Relaxed structures from a DFT study of the reaction Ge (adatom) + Sb (top layer) → Ge (top layer) + Sb (adatom) (an adatom's exchange into the top layer) on clean Si(001)-2×1, with its top layer of Sb

They can include metastable forms and reference structures, such as a clean host or a free molecule. Learned potentials proposed many of the starting structures, and made any amorphous part.

A slab (GeH32Sb16Si96), relaxed in r2SCAN+rVV10 with the first 64 atoms held:
145
Lattice="15.3748 0 0 0 15.3748 0 0 0 22.5" pbc="T T F"
H 1.922 0.789 6
H 5.766 0.789 6
H 9.609 0.789 6
H 13.453 0.789 6
H 1.922 3.055 6
H 5.766 3.055 6
H 9.609 3.055 6
H 13.453 3.055 6
H 1.922 4.633 6
H 5.766 4.633 6
H 9.609 4.633 6
H 13.453 4.633 6
H 1.922 6.899 6
H 5.766 6.899 6
H 9.609 6.899 6
H 13.453 6.899 6
H 1.922 8.476 6
H 5.766 8.476 6
H 9.609 8.476 6
H 13.453 8.476 6
H 1.922 10.742 6
H 5.766 10.742 6
H 9.609 10.742 6
H 13.453 10.742 6
H 1.922 12.32 6
H 5.766 12.32 6
H 9.609 12.32 6
H 13.453 12.32 6
H 1.922 14.586 6
H 5.766 14.586 6
H 9.609 14.586 6
H 13.453 14.586 6
Si 1.922 1.922 6.968
Si 5.766 1.922 6.968
Si 9.609 1.922 6.968
Si 13.453 1.922 6.968
Si 1.922 5.766 6.968
Si 5.766 5.766 6.968
Si 9.609 5.766 6.968
Si 13.453 5.766 6.968
Si 1.922 9.609 6.968
Si 5.766 9.609 6.968
Si 9.609 9.609 6.968
Si 13.453 9.609 6.968
Si 1.922 13.453 6.968
Si 5.766 13.453 6.968
Si 9.609 13.453 6.968
Si 13.453 13.453 6.968
Si 0 1.922 8.327
Si 3.844 1.922 8.327
Si 7.687 1.922 8.327
Si 11.531 1.922 8.327
Si 0 5.766 8.327
Si 3.844 5.766 8.327
Si 7.687 5.766 8.327
Si 11.531 5.766 8.327
Si 0 9.609 8.327
Si 3.844 9.609 8.327
Si 7.687 9.609 8.327
Si 11.531 9.609 8.327
Si 0 13.453 8.327
Si 3.844 13.453 8.327
Si 7.687 13.453 8.327
Si 11.531 13.453 8.327
Si 3.873 0.001 9.687
Si 7.658 0.001 9.686
Si 11.559 -0.001 9.684
Si 15.347 -0.001 9.683
Si 3.857 3.848 9.692
Si 7.674 3.848 9.693
Si 11.542 3.839 9.672
Si 15.363 3.839 9.672
Si 3.872 7.686 9.688
Si 7.66 7.685 9.689
Si 11.559 7.689 9.681
Si 15.348 7.689 9.681
Si 3.856 11.528 9.692
Si 7.676 11.528 9.692
Si 11.541 11.535 9.674
Si 15.367 11.535 9.674
Si 1.921 0.001 10.971
Si 9.609 0.001 10.972
Si 13.453 3.797 11.045
Si 1.911 3.871 11.007
Si 9.62 3.87 11.007
Si 1.921 7.693 10.977
Si 9.612 7.693 10.977
Si 1.913 11.499 11.013
Si 9.619 11.499 11.011
Si 13.454 11.577 11.045
Si 5.766 0.004 11.123
Si 5.765 3.828 11.098
Si 5.766 7.684 11.12
Si 13.453 7.692 11.1
Si 5.766 11.549 11.092
Si 13.453 15.37 11.111
Si 1.917 1.926 12.295
Si 9.612 1.926 12.297
Si 1.88 5.811 12.343
Si 9.653 5.81 12.344
Si 1.919 13.45 12.293
Si 9.612 13.449 12.292
Si 13.452 5.696 12.401
Si 1.908 9.564 12.365
Si 9.627 9.565 12.363
Si 13.453 9.685 12.41
Si 5.765 1.927 12.526
Si 13.453 1.915 12.495
Si 5.765 5.733 12.495
Si 5.766 9.64 12.475
Si 5.766 13.454 12.516
Si 13.454 13.451 12.504
Si 0.097 1.925 13.738
Si 11.432 1.926 13.737
Si 11.535 5.774 13.742
Si 15.37 5.776 13.741
Si 0.006 9.602 13.742
Si 11.525 9.603 13.741
Si 0.106 13.446 13.745
Si 11.426 13.445 13.743
Si 3.732 13.454 13.746
Si 7.8 13.455 13.746
Si 3.727 1.927 13.754
Si 7.802 1.929 13.756
Si 3.742 5.745 13.756
Si 7.789 5.745 13.755
Si 3.785 9.628 13.753
Si 7.748 9.63 13.751
Sb 0.435 0.001 15.426
Sb 3.385 0 15.433
Sb 8.147 0 15.432
Sb 11.095 0.001 15.424
Sb 0.394 3.855 15.419
Sb 11.14 3.854 15.42
Sb 3.491 7.709 15.419
Sb 8.054 7.711 15.413
Sb 11.963 7.69 15.419
Sb 14.94 7.689 15.42
Sb 0.44 11.515 15.426
Sb 3.389 11.538 15.438
Sb 8.15 11.539 15.439
Sb 11.098 11.516 15.427
Sb 3.343 3.844 15.45
Sb 8.192 3.845 15.452
Ge 5.774 6.438 15.931

A slab (GeH32Sb16Si96), relaxed in r2SCAN+rVV10 with the first 64 atoms held:
145
Lattice="15.3748 0 0 0 15.3748 0 0 0 22.5" pbc="T T F"
H 1.922 0.789 6
H 5.766 0.789 6
H 9.609 0.789 6
H 13.453 0.789 6
H 1.922 3.055 6
H 5.766 3.055 6
H 9.609 3.055 6
H 13.453 3.055 6
H 1.922 4.633 6
H 5.766 4.633 6
H 9.609 4.633 6
H 13.453 4.633 6
H 1.922 6.899 6
H 5.766 6.899 6
H 9.609 6.899 6
H 13.453 6.899 6
H 1.922 8.476 6
H 5.766 8.476 6
H 9.609 8.476 6
H 13.453 8.476 6
H 1.922 10.742 6
H 5.766 10.742 6
H 9.609 10.742 6
H 13.453 10.742 6
H 1.922 12.32 6
H 5.766 12.32 6
H 9.609 12.32 6
H 13.453 12.32 6
H 1.922 14.586 6
H 5.766 14.586 6
H 9.609 14.586 6
H 13.453 14.586 6
Si 1.922 1.922 6.968
Si 5.766 1.922 6.968
Si 9.609 1.922 6.968
Si 13.453 1.922 6.968
Si 1.922 5.766 6.968
Si 5.766 5.766 6.968
Si 9.609 5.766 6.968
Si 13.453 5.766 6.968
Si 1.922 9.609 6.968
Si 5.766 9.609 6.968
Si 9.609 9.609 6.968
Si 13.453 9.609 6.968
Si 1.922 13.453 6.968
Si 5.766 13.453 6.968
Si 9.609 13.453 6.968
Si 13.453 13.453 6.968
Si 0 1.922 8.327
Si 3.844 1.922 8.327
Si 7.687 1.922 8.327
Si 11.531 1.922 8.327
Si 0 5.766 8.327
Si 3.844 5.766 8.327
Si 7.687 5.766 8.327
Si 11.531 5.766 8.327
Si 0 9.609 8.327
Si 3.844 9.609 8.327
Si 7.687 9.609 8.327
Si 11.531 9.609 8.327
Si 0 13.453 8.327
Si 3.844 13.453 8.327
Si 7.687 13.453 8.327
Si 11.531 13.453 8.327
Si 7.67 0.003 9.69
Si 11.549 0.003 9.691
Si 3.871 3.844 9.683
Si 7.658 3.846 9.688
Si 11.56 3.846 9.687
Si 15.348 3.844 9.683
Si 3.864 7.691 9.674
Si 7.673 7.682 9.693
Si 11.546 7.682 9.693
Si 15.355 7.691 9.674
Si 3.872 11.532 9.684
Si 7.658 11.531 9.683
Si 11.561 11.531 9.683
Si 15.347 11.531 9.684
Si 3.864 15.37 9.675
Si 15.354 15.37 9.674
Si 1.922 0.002 10.969
Si 9.609 0.028 11.011
Si 1.922 3.843 10.972
Si 9.609 3.851 10.978
Si 9.609 7.646 11.021
Si 1.922 7.686 10.971
Si 1.922 11.532 10.969
Si 9.609 11.531 10.967
Si 5.763 3.843 11.115
Si 13.456 3.843 11.115
Si 5.757 7.703 11.088
Si 13.462 7.703 11.088
Si 5.765 11.533 11.116
Si 13.454 11.533 11.116
Si 5.756 15.36 11.089
Si 13.462 15.361 11.09
Si 1.921 1.922 12.295
Si 9.609 1.968 12.344
Si 1.922 5.765 12.294
Si 1.922 9.609 12.289
Si 9.61 9.604 12.29
Si 1.922 13.454 12.289
Si 9.609 13.454 12.296
Si 9.61 5.713 12.385
Si 5.752 1.892 12.479
Si 13.466 1.892 12.48
Si 5.736 5.797 12.478
Si 13.483 5.796 12.478
Si 5.761 9.609 12.507
Si 13.458 9.61 12.507
Si 5.763 13.455 12.511
Si 13.456 13.456 12.511
Si 0.102 1.923 13.739
Si 3.741 1.922 13.738
Si 7.744 1.914 13.743
Si 11.473 1.914 13.744
Si 0.109 5.764 13.745
Si 3.735 5.764 13.745
Si 0.111 9.608 13.743
Si 3.734 9.608 13.744
Si 7.794 9.609 13.737
Si 11.426 9.609 13.737
Si 0.11 13.456 13.743
Si 3.733 13.456 13.743
Si 7.793 13.455 13.746
Si 11.425 13.456 13.746
Si 7.716 5.768 13.773
Si 11.503 5.768 13.773
Sb 0.446 0.004 15.425
Sb 3.397 0.004 15.425
Sb 8.136 0.005 15.431
Sb 11.081 0.005 15.431
Sb 0.43 3.841 15.426
Sb 3.415 3.84 15.425
Sb 7.352 3.81 15.421
Sb 11.858 3.81 15.424
Sb 0.446 7.686 15.427
Sb 3.397 7.686 15.427
Sb 0.447 11.532 15.425
Sb 3.398 11.532 15.424
Sb 8.135 11.527 15.427
Sb 11.086 11.528 15.426
Sb 8.14 7.7 15.46
Sb 11.081 7.7 15.459
Ge 9.604 4.86 16.398

A slab (GeH32Sb16Si96), relaxed in r2SCAN+rVV10 with the first 64 atoms held:
145
Lattice="15.3748 0 0 0 15.3748 0 0 0 22.5" pbc="T T F"
H 1.922 0.789 6
H 5.766 0.789 6
H 9.609 0.789 6
H 13.453 0.789 6
H 1.922 3.055 6
H 5.766 3.055 6
H 9.609 3.055 6
H 13.453 3.055 6
H 1.922 4.633 6
H 5.766 4.633 6
H 9.609 4.633 6
H 13.453 4.633 6
H 1.922 6.899 6
H 5.766 6.899 6
H 9.609 6.899 6
H 13.453 6.899 6
H 1.922 8.476 6
H 5.766 8.476 6
H 9.609 8.476 6
H 13.453 8.476 6
H 1.922 10.742 6
H 5.766 10.742 6
H 9.609 10.742 6
H 13.453 10.742 6
H 1.922 12.32 6
H 5.766 12.32 6
H 9.609 12.32 6
H 13.453 12.32 6
H 1.922 14.586 6
H 5.766 14.586 6
H 9.609 14.586 6
H 13.453 14.586 6
Si 1.922 1.922 6.968
Si 5.766 1.922 6.968
Si 9.609 1.922 6.968
Si 13.453 1.922 6.968
Si 1.922 5.766 6.968
Si 5.766 5.766 6.968
Si 9.609 5.766 6.968
Si 13.453 5.766 6.968
Si 1.922 9.609 6.968
Si 5.766 9.609 6.968
Si 9.609 9.609 6.968
Si 13.453 9.609 6.968
Si 1.922 13.453 6.968
Si 5.766 13.453 6.968
Si 9.609 13.453 6.968
Si 13.453 13.453 6.968
Si 0 1.922 8.327
Si 3.844 1.922 8.327
Si 7.687 1.922 8.327
Si 11.531 1.922 8.327
Si 0 5.766 8.327
Si 3.844 5.766 8.327
Si 7.687 5.766 8.327
Si 11.531 5.766 8.327
Si 0 9.609 8.327
Si 3.844 9.609 8.327
Si 7.687 9.609 8.327
Si 11.531 9.609 8.327
Si 0 13.453 8.327
Si 3.844 13.453 8.327
Si 7.687 13.453 8.327
Si 11.531 13.453 8.327
Si 3.871 -0.001 9.684
Si 7.659 -0.001 9.683
Si 11.56 0.001 9.686
Si 15.345 0.001 9.686
Si 3.855 3.839 9.672
Si 7.676 3.839 9.672
Si 11.544 3.847 9.692
Si 15.361 3.848 9.692
Si 3.871 7.689 9.681
Si 7.661 7.689 9.682
Si 11.559 7.686 9.688
Si 15.348 7.686 9.688
Si 3.853 11.535 9.675
Si 7.679 11.535 9.674
Si 11.543 11.528 9.692
Si 15.364 11.528 9.692
Si 1.922 0.001 10.972
Si 9.608 0.001 10.971
Si 5.765 3.797 11.045
Si 1.933 3.87 11.008
Si 9.598 3.871 11.008
Si 1.923 7.693 10.978
Si 9.608 7.693 10.978
Si 1.931 11.499 11.013
Si 9.6 11.5 11.014
Si 5.766 11.577 11.045
Si 13.453 0.005 11.122
Si 13.453 3.829 11.097
Si 5.766 7.691 11.1
Si 13.453 7.684 11.118
Si 13.453 11.55 11.092
Si 5.765 15.37 11.112
Si 1.925 1.926 12.298
Si 9.604 1.926 12.297
Si 1.963 5.809 12.345
Si 9.569 5.81 12.345
Si 1.925 13.45 12.295
Si 9.606 13.45 12.295
Si 5.765 5.696 12.402
Si 1.937 9.565 12.366
Si 9.595 9.565 12.366
Si 5.766 9.685 12.41
Si 5.765 1.916 12.496
Si 13.453 1.927 12.524
Si 13.453 5.734 12.494
Si 13.453 9.64 12.473
Si 5.765 13.451 12.505
Si 13.453 13.455 12.515
Si 3.746 1.926 13.74
Si 7.784 1.926 13.74
Si 3.846 5.773 13.742
Si 7.685 5.774 13.74
Si 3.837 9.604 13.743
Si 7.694 9.604 13.743
Si 3.738 13.444 13.745
Si 7.792 13.445 13.746
Si 0.111 13.455 13.747
Si 11.42 13.455 13.746
Si 0.113 1.929 13.757
Si 11.416 1.928 13.755
Si 0.098 5.745 13.757
Si 11.434 5.746 13.757
Si 0.057 9.629 13.753
Si 11.473 9.63 13.753
Sb 0.458 0.001 15.432
Sb 3.409 0 15.424
Sb 8.123 0.001 15.425
Sb 11.074 0.001 15.432
Sb 3.446 3.855 15.42
Sb 8.083 3.855 15.42
Sb 0.363 7.71 15.418
Sb 4.277 7.689 15.42
Sb 7.254 7.689 15.42
Sb 11.169 7.71 15.418
Sb 0.454 11.539 15.438
Sb 3.404 11.516 15.428
Sb 8.127 11.516 15.427
Sb 11.077 11.539 15.437
Sb 0.497 3.844 15.453
Sb 11.033 3.843 15.451
Ge 13.453 6.46 15.971

A slab (GeH32Sb16Si96), relaxed in r2SCAN+rVV10 with the first 64 atoms held:
145
Lattice="15.3748 0 0 0 15.3748 0 0 0 22.5" pbc="T T F"
H 1.922 0.789 6
H 5.766 0.789 6
H 9.609 0.789 6
H 13.453 0.789 6
H 1.922 3.055 6
H 5.766 3.055 6
H 9.609 3.055 6
H 13.453 3.055 6
H 1.922 4.633 6
H 5.766 4.633 6
H 9.609 4.633 6
H 13.453 4.633 6
H 1.922 6.899 6
H 5.766 6.899 6
H 9.609 6.899 6
H 13.453 6.899 6
H 1.922 8.476 6
H 5.766 8.476 6
H 9.609 8.476 6
H 13.453 8.476 6
H 1.922 10.742 6
H 5.766 10.742 6
H 9.609 10.742 6
H 13.453 10.742 6
H 1.922 12.32 6
H 5.766 12.32 6
H 9.609 12.32 6
H 13.453 12.32 6
H 1.922 14.586 6
H 5.766 14.586 6
H 9.609 14.586 6
H 13.453 14.586 6
Si 1.922 1.922 6.968
Si 5.766 1.922 6.968
Si 9.609 1.922 6.968
Si 13.453 1.922 6.968
Si 1.922 5.766 6.968
Si 5.766 5.766 6.968
Si 9.609 5.766 6.968
Si 13.453 5.766 6.968
Si 1.922 9.609 6.968
Si 5.766 9.609 6.968
Si 9.609 9.609 6.968
Si 13.453 9.609 6.968
Si 1.922 13.453 6.968
Si 5.766 13.453 6.968
Si 9.609 13.453 6.968
Si 13.453 13.453 6.968
Si 0 1.922 8.327
Si 3.844 1.922 8.327
Si 7.687 1.922 8.327
Si 11.531 1.922 8.327
Si 0 5.766 8.327
Si 3.844 5.766 8.327
Si 7.687 5.766 8.327
Si 11.531 5.766 8.327
Si 0 9.609 8.327
Si 3.844 9.609 8.327
Si 7.687 9.609 8.327
Si 11.531 9.609 8.327
Si 0 13.453 8.327
Si 3.844 13.453 8.327
Si 7.687 13.453 8.327
Si 11.531 13.453 8.327
Si 3.872 0.001 9.684
Si 7.658 0 9.683
Si 11.561 0 9.683
Si 15.347 0 9.684
Si 3.864 3.839 9.675
Si 7.67 3.846 9.691
Si 11.549 3.846 9.691
Si 15.354 3.839 9.674
Si 3.871 7.688 9.683
Si 7.658 7.689 9.688
Si 11.56 7.689 9.687
Si 15.348 7.688 9.683
Si 3.864 11.535 9.674
Si 7.672 11.526 9.693
Si 11.546 11.526 9.693
Si 15.355 11.535 9.674
Si 1.922 0.001 10.969
Si 9.609 -0.001 10.967
Si 1.921 3.846 10.969
Si 9.609 3.871 11.011
Si 1.922 7.687 10.972
Si 9.609 7.695 10.978
Si 1.922 11.53 10.971
Si 9.609 11.489 11.021
Si 5.765 0.002 11.116
Si 13.454 0.002 11.115
Si 5.756 3.83 11.089
Si 13.462 3.829 11.09
Si 5.763 7.687 11.115
Si 13.456 7.686 11.115
Si 5.756 11.547 11.088
Si 13.462 11.547 11.088
Si 1.922 1.923 12.289
Si 9.609 1.922 12.297
Si 1.922 5.766 12.295
Si 9.609 5.812 12.345
Si 1.922 9.609 12.294
Si 9.61 13.447 12.29
Si 1.922 13.453 12.289
Si 9.61 9.557 12.385
Si 5.763 1.924 12.511
Si 13.456 1.924 12.511
Si 5.752 5.736 12.48
Si 13.466 5.736 12.48
Si 5.736 9.641 12.478
Si 13.483 9.64 12.478
Si 5.761 13.453 12.507
Si 13.458 13.453 12.507
Si 0.11 1.925 13.743
Si 3.733 1.925 13.743
Si 7.793 1.924 13.746
Si 11.425 1.924 13.746
Si 0.102 5.767 13.739
Si 3.741 5.766 13.738
Si 7.745 5.757 13.744
Si 11.474 5.757 13.744
Si 0.109 9.608 13.745
Si 3.735 9.607 13.745
Si 0.111 13.452 13.743
Si 3.734 13.452 13.743
Si 7.793 13.452 13.737
Si 11.426 13.452 13.737
Si 7.716 9.611 13.773
Si 11.503 9.61 13.772
Sb 0.446 0.001 15.425
Sb 3.398 0.001 15.425
Sb 0.446 3.848 15.425
Sb 3.397 3.848 15.425
Sb 8.137 3.848 15.431
Sb 11.082 3.848 15.431
Sb 0.428 7.685 15.426
Sb 3.415 7.684 15.426
Sb 7.352 7.654 15.421
Sb 11.861 7.654 15.423
Sb 0.447 11.53 15.427
Sb 3.397 11.53 15.427
Sb 8.134 15.37 15.427
Sb 11.085 15.371 15.427
Sb 8.141 11.543 15.46
Sb 11.081 11.543 15.459
Ge 9.606 8.703 16.399

A slab (GeH32Sb16Si96), relaxed in r2SCAN+rVV10 with the first 64 atoms held:
145
Lattice="15.3748 0 0 0 15.3748 0 0 0 25" pbc="T T F"
H 1.922 0.789 6
H 5.766 0.789 6
H 9.609 0.789 6
H 13.453 0.789 6
H 1.922 3.055 6
H 5.766 3.055 6
H 9.609 3.055 6
H 13.453 3.055 6
H 1.922 4.633 6
H 5.766 4.633 6
H 9.609 4.633 6
H 13.453 4.633 6
H 1.922 6.899 6
H 5.766 6.899 6
H 9.609 6.899 6
H 13.453 6.899 6
H 1.922 8.476 6
H 5.766 8.476 6
H 9.609 8.476 6
H 13.453 8.476 6
H 1.922 10.742 6
H 5.766 10.742 6
H 9.609 10.742 6
H 13.453 10.742 6
H 1.922 12.32 6
H 5.766 12.32 6
H 9.609 12.32 6
H 13.453 12.32 6
H 1.922 14.586 6
H 5.766 14.586 6
H 9.609 14.586 6
H 13.453 14.586 6
Si 1.922 1.922 6.968
Si 5.766 1.922 6.968
Si 9.609 1.922 6.968
Si 13.453 1.922 6.968
Si 1.922 5.766 6.968
Si 5.766 5.766 6.968
Si 9.609 5.766 6.968
Si 13.453 5.766 6.968
Si 1.922 9.609 6.968
Si 5.766 9.609 6.968
Si 9.609 9.609 6.968
Si 13.453 9.609 6.968
Si 1.922 13.453 6.968
Si 5.766 13.453 6.968
Si 9.609 13.453 6.968
Si 13.453 13.453 6.968
Si 0 1.922 8.327
Si 3.844 1.922 8.327
Si 7.687 1.922 8.327
Si 11.531 1.922 8.327
Si 0 5.766 8.327
Si 3.844 5.766 8.327
Si 7.687 5.766 8.327
Si 11.531 5.766 8.327
Si 0 9.609 8.327
Si 3.844 9.609 8.327
Si 7.687 9.609 8.327
Si 11.531 9.609 8.327
Si 0 13.453 8.327
Si 3.844 13.453 8.327
Si 7.687 13.453 8.327
Si 11.531 13.453 8.327
Si 3.886 0.003 9.692
Si 7.65 0.002 9.689
Si 3.876 3.844 9.69
Si 7.659 3.844 9.689
Si 11.551 3.844 9.678
Si 15.346 3.844 9.677
Si 3.886 7.684 9.693
Si 7.651 7.685 9.69
Si 11.545 7.693 9.671
Si 15.357 7.691 9.675
Si 3.873 11.531 9.687
Si 7.663 11.531 9.687
Si 11.558 11.531 9.686
Si 15.344 11.531 9.688
Si 11.545 15.369 9.672
Si 15.357 15.371 9.675
Si 1.918 3.843 10.967
Si 9.609 3.843 10.974
Si 1.932 7.691 10.97
Si 9.601 7.692 10.969
Si 1.92 11.531 10.974
Si 9.612 11.532 10.98
Si 1.933 15.369 10.969
Si 9.599 15.368 10.966
Si 5.767 3.844 11.132
Si 13.451 3.844 11.091
Si 13.449 7.722 11.067
Si 5.767 11.531 11.117
Si 13.45 11.532 11.12
Si 13.45 15.341 11.068
Si 5.769 0.021 11.154
Si 5.77 7.666 11.154
Si 1.928 1.92 12.286
Si 9.61 1.911 12.281
Si 1.926 5.764 12.288
Si 9.612 5.774 12.285
Si 1.923 9.609 12.298
Si 9.612 9.606 12.299
Si 1.922 13.453 12.299
Si 9.612 13.456 12.3
Si 13.425 1.881 12.431
Si 13.424 5.809 12.43
Si 5.772 9.61 12.523
Si 13.445 9.608 12.512
Si 5.771 13.453 12.523
Si 13.445 13.455 12.513
Si 5.782 1.958 12.577
Si 5.783 5.73 12.578
Si 0.057 1.818 13.654
Si 11.447 1.902 13.697
Si 11.45 5.785 13.703
Si 0.054 5.868 13.656
Si 0.102 9.605 13.745
Si 3.737 9.609 13.75
Si 0.102 13.46 13.746
Si 3.708 1.941 13.793
Si 7.847 1.959 13.801
Si 3.707 5.746 13.794
Si 7.847 5.728 13.803
Si 7.802 9.605 13.755
Si 11.423 9.586 13.759
Si 3.737 13.454 13.75
Si 7.801 13.459 13.755
Si 11.423 13.48 13.76
Ge 11.281 3.841 15.033
Sb 0.164 3.84 15.192
Sb 0.415 0.007 15.446
Sb 8.147 0.002 15.444
Sb 0.418 7.683 15.443
Sb 3.381 7.697 15.443
Sb 8.148 7.688 15.444
Sb 11.11 7.65 15.45
Sb 0.438 11.532 15.425
Sb 3.389 11.531 15.433
Sb 8.145 11.532 15.433
Sb 11.095 11.533 15.425
Sb 3.382 15.366 15.443
Sb 11.113 0.043 15.451
Sb 3.206 3.843 15.503
Sb 8.467 3.843 15.498
Sb 13.206 3.763 16.918
